Relaxed structures: Fm-3m KBr(100) on P-421m AgYTe2(100)

3 cells of KBr(100) on 2 of AgYTe2(100), with [011] along [001]; the film is strained by +2.6% and +0.1% in the plane and +0.0% along its normal. The learned potential PET-MAD placed the film on the substrate, for up to three pairs of terminations. DFT then relaxed up to 6 Å on each side of the interface, with the rest of the substrate held and the rest of the film rigid, and the same atoms of each slab alone.

The interface (14 Ag, 18 Br, 18 K, 28 Te and 14 Y atoms), relaxed in r2SCAN+rVV10:
92
Lattice="4.6337 0 0 0 14.2488 0 0 0 57.6" pbc="T T F"
Te 3.522 2.335 6.623
Te 3.522 9.46 6.623
Y 1.193 3.375 8.215
Y 1.193 10.5 8.215
Ag 3.801 0.658 8.743
Ag 3.801 7.782 8.743
Te 3.512 5.102 9.558
Te 3.512 12.227 9.558
Te 1.296 1.523 10.516
Te 1.296 8.648 10.516
Ag 4.59 3.663 11.874
Y 3.659 7.074 11.873
Ag 4.59 10.788 11.874
Y 3.659 14.199 11.873
Te 1.324 5.682 13.301
Te 1.324 12.807 13.301
Te 3.31 2.12 13.979
Te 3.31 9.245 13.979
Ag 0 0 15.421
Y 0.937 3.562 15.421
Ag 0 7.124 15.421
Y 0.937 10.687 15.421
Te 3.31 5.004 16.863
Te 3.31 12.129 16.863
Te 1.324 1.442 17.542
Te 1.324 8.566 17.542
Y 3.696 0 18.984
Ag 0 3.562 18.984
Y 3.696 7.124 18.984
Ag 0 10.687 18.984
Te 1.324 5.682 20.426
Te 1.324 12.807 20.426
Te 3.31 2.12 21.104
Te 3.31 9.245 21.104
Ag 0 0 22.546
Y 0.937 3.562 22.546
Ag 0 7.124 22.546
Y 0.937 10.687 22.546
Te 3.31 5.004 23.988
Te 3.31 12.129 23.988
Te 1.324 1.442 24.666
Te 1.324 8.566 24.666
Y 3.671 0.051 26.09
Ag 4.571 3.447 26.135
Y 3.674 7.168 26.099
Ag 4.578 10.575 26.124
Te 1.305 5.571 27.448
Te 1.3 12.71 27.436
Te 3.474 2.007 28.441
Te 3.482 9.158 28.436
Ag 3.892 6.525 29.248
Ag 3.826 13.591 29.237
Y 1.16 3.728 29.786
Y 1.177 10.892 29.769
Te 3.495 4.857 31.323
Te 3.511 11.956 31.368
Br 1.297 1.95 34.438
Br 1.293 6.713 34.648
K 3.612 13.787 34.582
K 3.618 4.336 34.741
K 3.609 9.039 34.681
Br 1.29 11.378 34.669
K 1.306 1.928 37.823
Br 3.623 4.3 37.921
K 1.306 6.701 37.892
Br 3.622 9.064 37.912
K 1.306 11.438 37.889
Br 3.622 13.827 37.852
Br 1.305 1.938 41.145
K 3.622 4.312 41.145
Br 1.305 6.687 41.145
K 3.622 9.062 41.145
Br 1.305 11.437 41.145
K 3.622 13.812 41.145
K 1.305 1.938 44.416
Br 3.622 4.312 44.416
K 1.305 6.687 44.416
Br 3.622 9.062 44.416
K 1.305 11.437 44.416
Br 3.622 13.812 44.416
Br 1.3 1.936 47.682
K 3.634 4.321 47.695
Br 1.3 6.686 47.682
K 3.634 9.07 47.695
Br 1.3 11.435 47.682
K 3.634 13.82 47.695
K 1.306 1.937 50.942
K 1.306 6.687 50.942
K 1.306 11.437 50.942
Br 3.622 4.31 50.96
Br 3.622 9.06 50.96
Br 3.622 13.809 50.96

The strained slab of Fm-3m KBr(100) alone (18 Br and 18 K atoms), relaxed in r2SCAN+rVV10:
36
Lattice="4.6337 0 0 0 14.2488 0 0 0 30.24" pbc="T T F"
Br 1.327 1.951 6.941
Br 1.319 6.701 6.94
Br 1.324 11.449 6.945
K 3.641 4.322 6.973
K 3.639 9.073 6.964
K 3.644 13.822 6.971
K 1.313 1.936 10.204
Br 3.634 4.315 10.225
K 1.329 6.693 10.207
Br 3.641 9.059 10.221
K 1.322 11.437 10.205
Br 3.63 13.814 10.221
Br 1.306 1.935 13.485
K 3.623 4.31 13.485
Br 1.306 6.685 13.485
K 3.623 9.06 13.485
Br 1.306 11.435 13.485
K 3.623 13.809 13.485
K 1.306 1.935 16.756
Br 3.623 4.31 16.756
K 1.306 6.685 16.756
Br 3.623 9.06 16.756
K 1.306 11.435 16.756
Br 3.623 13.809 16.756
Br 1.301 1.934 20.022
K 3.635 4.318 20.034
Br 1.301 6.684 20.022
K 3.635 9.068 20.034
Br 1.301 11.433 20.022
K 3.635 13.818 20.034
K 1.308 1.935 23.282
Br 3.623 4.308 23.3
K 1.308 6.685 23.282
Br 3.623 9.058 23.3
K 1.308 11.434 23.282
Br 3.623 13.807 23.3
